Relaxed structures from a DFT study of Rh on Si's site in GeSi3 (P-4m2)

They can include metastable forms and reference structures, such as a clean host or a free molecule. Learned potentials proposed many of the starting structures, and made any amorphous part.

A periodic cell (Ge12RhSi35, charge +1), relaxed in r2SCAN:
48
Lattice="-3.8855 -7.7711 -5.4926 3.8855 -7.7711 5.4926 -7.7711 3.8855 5.4926" pbc="T T T"
Si -5.803 -5.827 -2.722
Rh -1.928 -5.824 -2.661
Si -1.937 -11.668 -1.378
Si -5.827 -7.773 -1.405
Si -1.954 -7.805 -1.414
Si -5.842 -3.873 -1.388
Si -1.955 -3.857 -1.408
Ge -3.884 -11.653 0.009
Ge -3.893 -7.771 0.001
Ge -0.011 -7.77 -0.011
Ge -11.637 -3.889 0.015
Ge -7.798 -3.88 0.015
Ge -3.894 -3.895 0
Si -3.884 -9.72 1.412
Si -0.01 -9.718 1.415
Si -7.77 -5.835 1.388
Si -3.886 -5.832 1.405
Si -0.014 -5.834 1.413
Si -7.832 -1.935 1.445
Si -3.904 -1.944 1.408
Si -0.022 -1.944 1.397
Si 0.08 -13.596 1.468
Si -9.719 -5.847 2.704
Si -5.834 -5.827 2.741
Si -5.829 -9.716 2.755
Si -1.948 -9.705 2.762
Si -1.953 -5.825 2.762
Si -5.853 -1.949 2.774
Si -1.953 -1.943 2.751
Si -5.833 -11.66 4.09
Si -5.828 -7.768 4.082
Si -1.945 -7.77 4.106
Si 1.948 -7.756 4.121
Si -5.831 -3.899 4.095
Si -1.939 -3.884 4.095
Si -5.829 0.008 4.089
Ge -7.747 -7.76 5.505
Ge -3.906 -7.766 5.504
Ge 0.001 -7.777 5.506
Ge -3.882 -3.884 5.495
Ge -7.777 -0.013 5.475
Ge -3.885 -0.008 5.487
Si -3.868 -5.825 6.892
Si 0.022 -5.828 6.895
Si -3.88 -1.946 6.896
Si -5.82 -5.809 8.212
Si -1.924 -5.829 8.24
Si -5.827 -1.942 8.229

A periodic cell (Ge12RhSi35, charge +1), relaxed in HSE06:
48
Lattice="-3.8855 -7.7711 -5.4926 3.8855 -7.7711 5.4926 -7.7711 3.8855 5.4926" pbc="T T T"
Si -5.802 -5.824 -2.734
Rh -1.932 -5.822 -2.677
Si -1.933 -11.671 -1.39
Si -5.83 -7.774 -1.42
Si -1.954 -7.806 -1.429
Si -5.84 -3.868 -1.399
Si -1.954 -3.853 -1.422
Ge -3.895 -7.765 -0.016
Ge -11.632 -3.889 -0.002
Ge -7.797 -3.884 0
Ge -3.894 -3.891 -0.011
Si -3.879 -9.72 1.39
Si -0.007 -9.711 1.4
Si -7.768 -5.835 1.378
Si -3.882 -5.829 1.393
Si -0.009 -5.834 1.394
Si -7.842 -1.937 1.43
Si -3.902 -1.937 1.393
Si -0.02 -1.943 1.387
Si 0.084 -13.594 1.451
Si -5.826 -9.711 2.73
Si -1.946 -9.706 2.744
Si -9.716 -5.849 2.695
Si -5.832 -5.825 2.727
Si -1.947 -5.827 2.743
Si -1.953 -1.947 2.739
Si -5.855 -1.949 2.754
Si -5.828 -11.654 4.069
Si -5.824 -7.768 4.067
Si -1.949 -7.773 4.089
Si 1.944 -7.753 4.112
Si -5.824 -3.895 4.079
Si -1.938 -3.888 4.078
Si -5.823 0.004 4.075
Ge -7.741 -7.756 5.49
Ge -3.905 -7.762 5.491
Ge -0.007 -7.772 5.49
Ge -7.776 -3.882 5.462
Ge -3.88 -3.883 5.477
Ge 0.004 -3.884 5.482
Ge -7.771 -0.012 5.459
Ge -3.883 -0.006 5.475
Si -3.866 -5.821 6.88
Si 0.023 -5.826 6.881
Si -3.88 -1.945 6.878
Si -5.817 -5.804 8.201
Si -1.922 -5.831 8.228
Si -5.825 -1.943 8.213

A periodic cell (Ge12RhSi35, charge -1), relaxed in HSE06:
48
Lattice="-3.8855 -7.7711 -5.4926 3.8855 -7.7711 5.4926 -7.7711 3.8855 5.4926" pbc="T T T"
Ge -3.907 -7.727 -5.446
Si -6.019 -5.822 -2.725
Si -1.933 -7.579 -1.562
Si -1.956 -4.091 -1.553
Si -1.936 -11.631 -1.398
Si -5.832 -7.767 -1.406
Si -5.857 -3.875 -1.389
Ge -0.052 -7.757 -0.064
Ge -3.836 -7.745 -0.062
Ge -3.842 -3.909 -0.061
Ge -0.052 -3.907 -0.068
Ge -3.894 -11.645 0
Ge -7.757 -7.772 0.028
Ge -0.022 -11.695 0.053
Ge -7.758 -3.827 0.083
Si -3.893 -9.687 1.381
Si -0.034 -9.706 1.369
Si -7.733 -5.821 1.417
Si -3.893 -5.829 1.386
Si -0.004 -5.833 1.377
Si -3.762 -1.961 1.361
Si 0.044 -1.949 1.354
Si -0.171 -13.6 1.573
Si -7.604 -1.939 1.599
Rh -9.719 -1.941 2.456
Si 1.893 -9.775 2.736
Si -1.958 -9.708 2.743
Si -9.691 -5.773 2.721
Si -1.943 -5.828 2.736
Si 1.925 -5.826 2.746
Si -1.867 -1.94 2.733
Si -5.816 -9.706 2.774
Si -5.804 -5.842 2.789
Si -5.622 -1.949 2.764
Si -1.96 -7.769 4.092
Si 1.94 -7.792 4.092
Si -5.808 -3.884 4.109
Si -1.943 -3.884 4.081
Si -5.811 -0.01 4.109
Si -5.826 -11.632 4.154
Si -5.823 -7.787 4.157
Ge -0.008 -7.77 5.491
Ge -3.875 -3.893 5.521
Ge -3.865 -7.818 5.572
Si -3.923 -5.838 6.919
Si -0.126 -5.823 6.891
Si -3.882 -1.945 6.921
Si -2.011 -5.815 8.294

A periodic cell (Ge12RhSi35, charge -3), relaxed in HSE06:
48
Lattice="-3.8855 -7.7711 -5.4926 3.8855 -7.7711 5.4926 -7.7711 3.8855 5.4926" pbc="T T T"
Si -5.854 -5.828 -2.81
Si -1.938 -9.578 -2.723
Si -1.976 -11.582 -1.468
Si -1.954 -4.183 -1.469
Si -5.793 -7.739 -1.409
Si -1.923 -7.564 -1.356
Si -5.82 -3.916 -1.414
Ge -0.02 -15.483 0.03
Ge -0.073 -11.675 -0.033
Ge -3.849 -7.803 0.031
Ge -0.02 -7.803 0.045
Ge -7.763 -7.739 -0.005
Ge -3.844 -3.885 -0.016
Ge -0.05 -3.861 -0.024
Ge -7.735 -3.825 0.023
Si 0 -13.531 1.445
Si 0.01 -9.77 1.402
Si -3.915 -9.741 1.441
Si -7.764 -5.789 1.411
Si -3.896 -5.825 1.4
Si 0.036 -5.808 1.374
Si -3.837 -1.942 1.416
Si 0.041 -1.904 1.381
Si -7.774 -1.899 1.469
Rh -9.727 -2.034 2.615
Si -1.914 -5.796 2.714
Si -5.787 -1.921 2.708
Si -1.893 -1.919 2.742
Si 1.917 -9.88 2.788
Si -5.848 -9.732 2.788
Si -1.936 -9.729 2.751
Si -5.822 -5.825 2.777
Si 1.937 -5.827 2.759
Si -1.923 -7.742 4.044
Si -5.834 -11.67 4.138
Si -5.836 -7.773 4.126
Si 1.965 -7.836 4.075
Si -5.857 -3.856 4.093
Si -1.948 -3.87 4.086
Si -5.846 -0.002 4.092
Ge -3.831 -7.805 5.478
Ge 0.009 -7.78 5.487
Ge -3.908 -3.895 5.504
Ge -0.004 -3.888 5.495
Si -3.937 -5.865 6.893
Si -0.058 -5.837 6.902
Si -3.889 -1.93 6.892
Si -1.999 -5.825 8.247

A periodic cell (Ge12RhSi35, charge -2, net moment 1 μB), relaxed in HSE06:
48
Lattice="-3.8855 -7.7711 -5.4926 3.8855 -7.7711 5.4926 -7.7711 3.8855 5.4926" pbc="T T T"
Si -5.95 -5.827 -2.761
Si -1.933 -7.563 -1.466
Si -1.951 -4.134 -1.525
Si -1.956 -11.606 -1.437
Si -5.815 -7.756 -1.402
Si -5.842 -3.895 -1.397
Ge -0.051 -3.886 -0.051
Ge -0.02 -15.49 0.041
Ge -0.054 -11.689 0.014
Ge -7.762 -7.757 0.015
Ge -3.84 -7.779 -0.014
Ge -0.041 -7.78 -0.011
Ge -3.838 -3.905 -0.044
Ge -7.748 -3.822 0.061
Si -3.9 -9.717 1.411
Si -0.015 -9.737 1.383
Si -7.751 -5.806 1.417
Si -3.897 -5.831 1.394
Si 0.016 -5.82 1.373
Si -3.791 -1.958 1.384
Si 0.042 -1.929 1.366
Si -0.107 -13.564 1.51
Si -7.668 -1.906 1.534
Rh -9.721 -1.981 2.52
Si -1.928 -5.811 2.721
Si -9.704 -5.731 2.747
Si -5.69 -1.939 2.74
Si -1.878 -1.932 2.74
Si 1.901 -9.823 2.76
Si -5.827 -9.717 2.783
Si -1.945 -9.717 2.751
Si -5.815 -5.838 2.786
Si 1.93 -5.827 2.752
Si -5.829 -11.648 4.148
Si -5.832 -7.783 4.15
Si -1.937 -7.75 4.066
Si 1.956 -7.812 4.083
Si -5.832 -3.874 4.104
Si -1.946 -3.88 4.085
Si -5.826 -0.005 4.099
Ge -3.843 -7.808 5.523
Ge 0.004 -7.778 5.488
Ge -3.891 -3.891 5.516
Ge -0.005 -3.884 5.493
Si -3.932 -5.85 6.905
Si -0.099 -5.833 6.897
Si -3.883 -1.936 6.912
Si -2.009 -5.818 8.271

A periodic cell (Ge12RhSi35, charge -1, net moment 2 μB), relaxed in HSE06:
48
Lattice="-3.8855 -7.7711 -5.4926 3.8855 -7.7711 5.4926 -7.7711 3.8855 5.4926" pbc="T T T"
Si -5.831 -5.833 -2.775
Si -1.95 -11.614 -1.423
Si -5.818 -7.755 -1.403
Si -1.935 -7.638 -1.385
Si -1.955 -4.039 -1.403
Si -5.82 -3.9 -1.413
Ge -0.005 -15.531 0.002
Ge -3.884 -11.654 0.002
Ge -0.021 -11.66 -0.012
Ge -7.774 -7.762 -0.002
Ge -3.873 -7.775 0.012
Ge -0.009 -7.781 0.016
Ge -7.757 -3.864 -0.003
Ge -3.878 -3.882 0.007
Ge -0.019 -3.873 -0.005
Si 0.016 -13.584 1.422
Si -3.893 -9.723 1.415
Si 0.004 -9.739 1.4
Si -7.77 -5.81 1.394
Si -3.897 -5.826 1.407
Si 0.013 -5.821 1.396
Si -7.783 -1.937 1.429
Si -3.868 -1.935 1.416
Si 0.015 -1.92 1.4
Si -1.937 -9.719 2.749
Si -1.935 -5.814 2.736
Si -9.706 -5.737 2.748
Rh -9.717 -1.957 2.684
Si -5.82 -1.936 2.736
Si 1.934 -9.811 2.758
Si -5.834 -9.719 2.76
Si -5.835 -5.824 2.758
Si 1.937 -5.826 2.753
Si -1.922 -1.931 2.753
Si -5.831 -11.665 4.099
Si -5.832 -7.77 4.099
Si -1.935 -7.76 4.072
Si 1.95 -7.81 4.083
Si -5.84 -3.875 4.092
Si -1.944 -3.881 4.091
Si -5.84 0.001 4.088
Ge -3.869 -7.788 5.486
Ge 0.004 -7.777 5.491
Ge -3.895 -3.89 5.499
Si -3.906 -5.848 6.888
Si -0.019 -5.832 6.893
Si -3.89 -1.94 6.895
Si -1.964 -5.831 8.236

A periodic cell (Ge12RhSi35, charge +1), relaxed in DD-RSH-CAM:
48
Lattice="-3.8855 -7.7711 -5.4926 3.8855 -7.7711 5.4926 -7.7711 3.8855 5.4926" pbc="T T T"
Si -5.793 -5.822 -2.736
Rh -1.93 -5.821 -2.673
Si -1.931 -11.666 -1.392
Si -5.828 -7.77 -1.426
Si -1.955 -7.795 -1.442
Si -5.847 -3.869 -1.404
Si -1.956 -3.864 -1.43
Ge -3.893 -7.763 -0.018
Ge -11.626 -3.887 0.005
Ge -7.803 -3.88 0.006
Ge -3.898 -3.895 -0.015
Si -3.881 -9.717 1.394
Si -0.007 -9.713 1.401
Si -7.761 -5.834 1.383
Si -3.88 -5.829 1.397
Si -0.01 -5.832 1.393
Si -7.856 -1.936 1.439
Si -3.909 -1.942 1.396
Si -0.023 -1.944 1.391
Si 0.099 -13.597 1.465
Si -5.83 -9.71 2.728
Si -1.947 -9.705 2.742
Si -9.714 -5.843 2.69
Si -5.827 -5.824 2.731
Si -1.944 -5.827 2.745
Si -1.958 -1.944 2.737
Si -5.867 -1.949 2.752
Si -5.828 -11.654 4.062
Si -5.825 -7.769 4.064
Si -1.945 -7.773 4.087
Si 1.951 -7.756 4.109
Si -5.825 -3.893 4.076
Si -1.94 -3.885 4.073
Si -5.821 0.004 4.066
Ge -7.739 -7.764 5.497
Ge -3.904 -7.768 5.493
Ge -0.001 -7.773 5.493
Ge -7.78 -3.881 5.46
Ge -3.88 -3.884 5.481
Ge 0.002 -3.884 5.485
Ge -7.771 -0.012 5.455
Ge -3.883 -0.005 5.475
Si -3.865 -5.825 6.883
Si 0.029 -5.827 6.886
Si -3.887 -1.943 6.883
Si -5.816 -5.811 8.199
Si -1.92 -5.83 8.224
Si -5.83 -1.942 8.217

A periodic cell (Ge12RhSi35, charge -1), relaxed in DD-RSH-CAM:
48
Lattice="-3.8855 -7.7711 -5.4926 3.8855 -7.7711 5.4926 -7.7711 3.8855 5.4926" pbc="T T T"
Ge -3.906 -7.722 -5.443
Si -6.02 -5.821 -2.726
Si -1.935 -7.577 -1.573
Si -1.957 -4.094 -1.564
Si -1.934 -11.631 -1.403
Si -5.832 -7.768 -1.413
Si -5.859 -3.874 -1.394
Ge -0.055 -7.757 -0.068
Ge -3.833 -7.744 -0.065
Ge -3.841 -3.909 -0.065
Ge -0.055 -3.908 -0.072
Ge -3.893 -11.646 0
Ge -7.756 -7.772 0.028
Ge -0.022 -11.701 0.057
Ge -7.758 -3.822 0.088
Si -3.893 -9.686 1.384
Si -0.037 -9.706 1.371
Si -7.731 -5.821 1.422
Si -3.893 -5.829 1.39
Si -0.004 -5.833 1.38
Si -3.759 -1.962 1.364
Si 0.047 -1.949 1.355
Si -0.164 -13.601 1.587
Si -7.608 -1.938 1.611
Rh -9.717 -1.941 2.459
Si 1.889 -9.776 2.736
Si -1.959 -9.707 2.742
Si -9.689 -5.773 2.721
Si -1.943 -5.828 2.736
Si 1.925 -5.826 2.746
Si -1.862 -1.94 2.731
Si -5.815 -9.706 2.774
Si -5.803 -5.844 2.791
Si -5.619 -1.949 2.762
Si -1.962 -7.769 4.088
Si 1.942 -7.792 4.088
Si -5.808 -3.883 4.104
Si -1.943 -3.884 4.075
Si -5.811 -0.01 4.103
Si -5.826 -11.63 4.151
Si -5.823 -7.789 4.155
Ge -0.008 -7.769 5.491
Ge -3.875 -3.894 5.522
Ge -3.865 -7.822 5.576
Si -3.926 -5.839 6.925
Si -0.13 -5.822 6.898
Si -3.882 -1.945 6.926
Si -2.015 -5.813 8.296

A periodic cell (Ge12RhSi35, charge -3), relaxed in DD-RSH-CAM:
48
Lattice="-3.8855 -7.7711 -5.4926 3.8855 -7.7711 5.4926 -7.7711 3.8855 5.4926" pbc="T T T"
Si -5.852 -5.828 -2.809
Si -1.936 -9.578 -2.724
Si -1.974 -11.583 -1.474
Si -1.952 -4.181 -1.474
Si -5.793 -7.74 -1.417
Si -1.923 -7.562 -1.368
Si -5.823 -3.914 -1.418
Ge -0.02 -15.48 0.032
Ge -0.072 -11.68 -0.031
Ge -3.847 -7.801 0.025
Ge -0.023 -7.802 0.042
Ge -7.762 -7.738 -0.007
Ge -3.843 -3.885 -0.019
Ge -0.05 -3.859 -0.025
Ge -7.737 -3.822 0.027
Si 0.005 -9.771 1.404
Si -3.916 -9.74 1.44
Si -7.763 -5.789 1.416
Si -3.894 -5.825 1.403
Si 0.035 -5.807 1.378
Si -3.837 -1.943 1.42
Si 0.042 -1.903 1.385
Si 0.005 -13.534 1.457
Si -7.776 -1.902 1.484
Rh -9.726 -2.03 2.619
Si -1.914 -5.796 2.715
Si -5.786 -1.921 2.711
Si -1.893 -1.92 2.74
Si 1.912 -9.88 2.788
Si -5.847 -9.732 2.787
Si -1.939 -9.728 2.751
Si -5.82 -5.826 2.778
Si 1.937 -5.828 2.758
Si -1.927 -7.742 4.042
Si -5.834 -11.669 4.133
Si -5.835 -7.775 4.122
Si 1.965 -7.837 4.07
Si -5.857 -3.856 4.089
Si -1.947 -3.869 4.081
Si -5.847 0.001 4.087
Ge -3.834 -7.81 5.485
Ge 0.009 -7.78 5.488
Ge -3.906 -3.897 5.505
Ge -0.003 -3.89 5.494
Si -3.941 -5.866 6.9
Si -0.057 -5.837 6.91
Si -3.889 -1.93 6.896
Si -2 -5.823 8.246

A periodic cell (Ge12RhSi35, charge -2, net moment 1 μB), relaxed in DD-RSH-CAM:
48
Lattice="-3.8855 -7.7711 -5.4926 3.8855 -7.7711 5.4926 -7.7711 3.8855 5.4926" pbc="T T T"
Si -5.95 -5.828 -2.762
Si -1.933 -7.558 -1.478
Si -1.951 -4.135 -1.529
Si -1.953 -11.606 -1.442
Si -5.815 -7.757 -1.409
Si -5.844 -3.894 -1.403
Ge -0.052 -3.885 -0.053
Ge -0.021 -15.488 0.042
Ge -0.053 -11.695 0.017
Ge -7.761 -7.756 0.014
Ge -3.838 -7.777 -0.019
Ge -0.044 -7.779 -0.015
Ge -3.839 -3.904 -0.045
Ge -7.748 -3.819 0.063
Si -3.9 -9.715 1.412
Si -0.018 -9.737 1.384
Si -7.749 -5.805 1.422
Si -3.897 -5.831 1.398
Si 0.016 -5.819 1.377
Si -3.789 -1.958 1.388
Si 0.045 -1.928 1.369
Si -0.102 -13.569 1.522
Si -7.671 -1.909 1.546
Rh -9.72 -1.976 2.521
Si -1.947 -9.717 2.75
Si -1.928 -5.812 2.722
Si -9.702 -5.729 2.747
Si -5.688 -1.939 2.739
Si -1.875 -1.932 2.738
Si 1.896 -9.825 2.76
Si -5.826 -9.718 2.783
Si -5.814 -5.839 2.788
Si 1.93 -5.827 2.752
Si -5.829 -11.648 4.145
Si -5.831 -7.785 4.147
Si -1.941 -7.751 4.064
Si 1.956 -7.814 4.078
Si -5.831 -3.873 4.098
Si -1.945 -3.88 4.08
Si -5.826 -0.004 4.093
Ge -3.845 -7.812 5.529
Ge 0.003 -7.778 5.488
Ge -3.891 -3.892 5.516
Ge -0.003 -3.885 5.493
Si -3.936 -5.85 6.912
Si -0.1 -5.833 6.903
Si -3.883 -1.936 6.916
Si -2.011 -5.816 8.272

A periodic cell (Ge12RhSi35, charge -1, net moment 2 μB), relaxed in DD-RSH-CAM:
48
Lattice="-3.8855 -7.7711 -5.4926 3.8855 -7.7711 5.4926 -7.7711 3.8855 5.4926" pbc="T T T"
Si -5.825 -5.833 -2.778
Si -1.949 -11.614 -1.428
Si -5.818 -7.755 -1.41
Si -1.935 -7.638 -1.395
Si -1.954 -4.038 -1.409
Si -5.821 -3.901 -1.419
Ge -0.005 -15.529 0.003
Ge -3.883 -11.654 0.002
Ge -0.021 -11.665 -0.009
Ge -7.773 -7.762 -0.003
Ge -3.872 -7.774 0.01
Ge -0.011 -7.781 0.014
Ge -7.757 -3.861 -0.001
Ge -3.878 -3.881 0.005
Ge -0.018 -3.871 -0.006
Si 0.027 -13.587 1.433
Si -3.893 -9.722 1.418
Si 0.002 -9.74 1.403
Si -7.769 -5.809 1.398
Si -3.896 -5.825 1.411
Si 0.013 -5.82 1.399
Si -7.792 -1.938 1.441
Si -3.87 -1.935 1.422
Si 0.015 -1.919 1.404
Si -1.938 -9.718 2.749
Si -1.934 -5.814 2.736
Si -9.706 -5.737 2.746
Rh -9.716 -1.955 2.693
Si -5.824 -1.935 2.734
Si 1.931 -9.812 2.757
Si -5.834 -9.719 2.76
Si -5.834 -5.826 2.759
Si 1.938 -5.827 2.753
Si -1.922 -1.932 2.752
Si -5.83 -11.665 4.094
Si -5.832 -7.772 4.095
Si -1.936 -7.76 4.068
Si 1.95 -7.811 4.078
Si -5.841 -3.875 4.086
Si -1.944 -3.881 4.086
Si -5.84 0.002 4.082
Ge -3.87 -7.791 5.489
Ge 0.004 -7.777 5.492
Ge -3.896 -3.89 5.499
Si -3.908 -5.849 6.894
Si -0.017 -5.833 6.899
Si -3.89 -1.94 6.899
Si -1.964 -5.83 8.235

A periodic cell (Ge12RhSi35, net moment 1 μB), relaxed in HSE06:
48
Lattice="-3.8855 -7.7711 -5.4926 3.8855 -7.7711 5.4926 -7.7711 3.8855 5.4926" pbc="T T T"
Ge -3.897 -7.759 -5.472
Si -5.907 -5.815 -2.735
Si -1.933 -7.694 -1.485
Si -1.959 -3.965 -1.474
Si -1.945 -11.647 -1.395
Si -5.833 -7.766 -1.419
Si -5.854 -3.865 -1.395
Ge -0.01 -11.654 0.019
Ge -3.895 -11.643 -0.002
Ge -0.025 -7.757 -0.035
Ge -3.87 -7.746 -0.039
Ge -7.786 -3.869 0.036
Ge -3.877 -3.895 -0.03
Si -3.897 -9.695 1.386
Si -0.026 -9.702 1.387
Si -7.758 -5.839 1.395
Si -3.893 -5.824 1.393
Si -0.006 -5.828 1.391
Si -3.854 -1.946 1.383
Si 0.006 -1.944 1.381
Si -0.062 -13.582 1.482
Si -7.738 -1.952 1.499
Si -1.961 -9.702 2.741
Si 1.915 -9.734 2.727
Si -9.705 -5.809 2.712
Si -1.948 -5.824 2.741
Si 1.934 -5.822 2.734
Rh -9.73 -1.937 2.655
Si -1.924 -1.938 2.734
Si -5.832 -9.709 2.752
Si -5.824 -5.839 2.758
Si -5.765 -1.955 2.759
Si -5.84 -11.646 4.11
Si -5.833 -7.781 4.114
Si -1.958 -7.769 4.091
Si 1.928 -7.767 4.106
Si -5.82 -3.896 4.097
Si -1.944 -3.882 4.079
Si -5.824 -0.005 4.089
Ge -3.893 -7.791 5.53
Ge -0.017 -7.764 5.5
Ge -3.882 -3.896 5.499
Ge -7.797 -0.014 5.45
Ge -3.88 -0.011 5.495
Si -3.904 -5.835 6.903
Si -0.053 -5.816 6.891
Si -3.888 -1.951 6.895
Si -1.975 -5.825 8.258

A periodic cell (Ge12RhSi35, net moment 1 μB), relaxed in DD-RSH-CAM:
48
Lattice="-3.8855 -7.7711 -5.4926 3.8855 -7.7711 5.4926 -7.7711 3.8855 5.4926" pbc="T T T"
Ge -3.897 -7.755 -5.467
Si -5.905 -5.813 -2.738
Si -1.93 -7.695 -1.494
Si -1.964 -3.965 -1.479
Si -1.941 -11.646 -1.397
Si -5.831 -7.765 -1.426
Si -5.858 -3.863 -1.399
Ge -0.007 -11.656 0.025
Ge -3.893 -11.64 -0.005
Ge -0.026 -7.758 -0.038
Ge -3.866 -7.741 -0.044
Ge -7.789 -3.87 0.035
Ge -3.88 -3.893 -0.031
Si -3.899 -9.691 1.385
Si -0.025 -9.7 1.392
Si -7.755 -5.841 1.396
Si -3.891 -5.822 1.396
Si -0.006 -5.829 1.394
Si -3.857 -1.945 1.387
Si 0.006 -1.944 1.385
Si -0.048 -13.58 1.5
Si -7.748 -1.957 1.508
Si -1.964 -9.701 2.739
Si 1.915 -9.733 2.729
Si -9.703 -5.81 2.709
Si -1.947 -5.825 2.742
Rh -9.727 -1.936 2.666
Si -1.925 -1.939 2.733
Si -5.834 -9.708 2.75
Si -5.823 -5.841 2.758
Si -5.769 -1.954 2.756
Si -5.843 -11.644 4.106
Si -5.833 -7.782 4.112
Si -1.96 -7.771 4.089
Si 1.929 -7.765 4.105
Si -5.82 -3.896 4.09
Si -1.944 -3.882 4.074
Si -5.826 -0.006 4.084
Ge -7.8 -0.013 5.448
Ge -3.894 -7.796 5.535
Ge -0.018 -7.763 5.5
Ge -3.883 -3.9 5.497
Ge -3.88 -0.013 5.491
Si -3.903 -5.837 6.908
Si -0.053 -5.812 6.894
Si -3.889 -1.954 6.895
Si -5.837 -1.936 8.225
Si -1.974 -5.824 8.26

A periodic cell (Ge12RhSi35, atomic moments summing to 0.5 μB), relaxed in r2SCAN:
48
Lattice="-3.8855 -7.7711 -5.4926 3.8855 -7.7711 5.4926 -7.7711 3.8855 5.4926" pbc="T T T"
Ge -3.897 -7.762 -5.472
Si -5.912 -5.821 -2.737
Si -1.941 -7.692 -1.479
Si -1.954 -3.96 -1.469
Si -1.943 -11.647 -1.398
Si -5.833 -7.769 -1.418
Si -5.857 -3.869 -1.399
Ge -0.008 -11.655 0.017
Ge -3.872 -7.752 -0.033
Ge -0.028 -7.762 -0.037
Ge -7.784 -3.873 0.036
Ge -3.875 -3.891 -0.035
Si -3.898 -9.703 1.39
Si -0.029 -9.707 1.389
Si -7.755 -5.841 1.401
Si -3.886 -5.822 1.39
Si -0.007 -5.826 1.386
Si -3.847 -1.945 1.384
Si 0.008 -1.941 1.387
Si -0.072 -13.585 1.485
Si -7.723 -1.949 1.494
Rh -9.725 -1.933 2.644
Si -1.962 -9.7 2.745
Si 1.912 -9.734 2.726
Si -9.704 -5.805 2.716
Si -1.944 -5.823 2.74
Si 1.926 -5.827 2.734
Si -1.921 -1.941 2.738
Si -5.834 -9.713 2.752
Si -5.817 -5.835 2.756
Si -5.756 -1.955 2.752
Si -5.838 -11.647 4.112
Si -5.836 -7.78 4.107
Si -1.961 -7.766 4.092
Si 1.928 -7.773 4.11
Si -5.819 -3.893 4.096
Si -1.951 -3.883 4.079
Si -5.823 -0.006 4.083
Ge -3.897 -7.787 5.527
Ge -0.019 -7.762 5.502
Ge -3.886 -3.894 5.505
Ge -0.012 -3.873 5.484
Ge -7.793 -0.005 5.45
Ge -3.881 -0.01 5.494
Si -3.904 -5.836 6.907
Si -0.056 -5.812 6.892
Si -3.893 -1.947 6.899
Si -1.974 -5.822 8.259
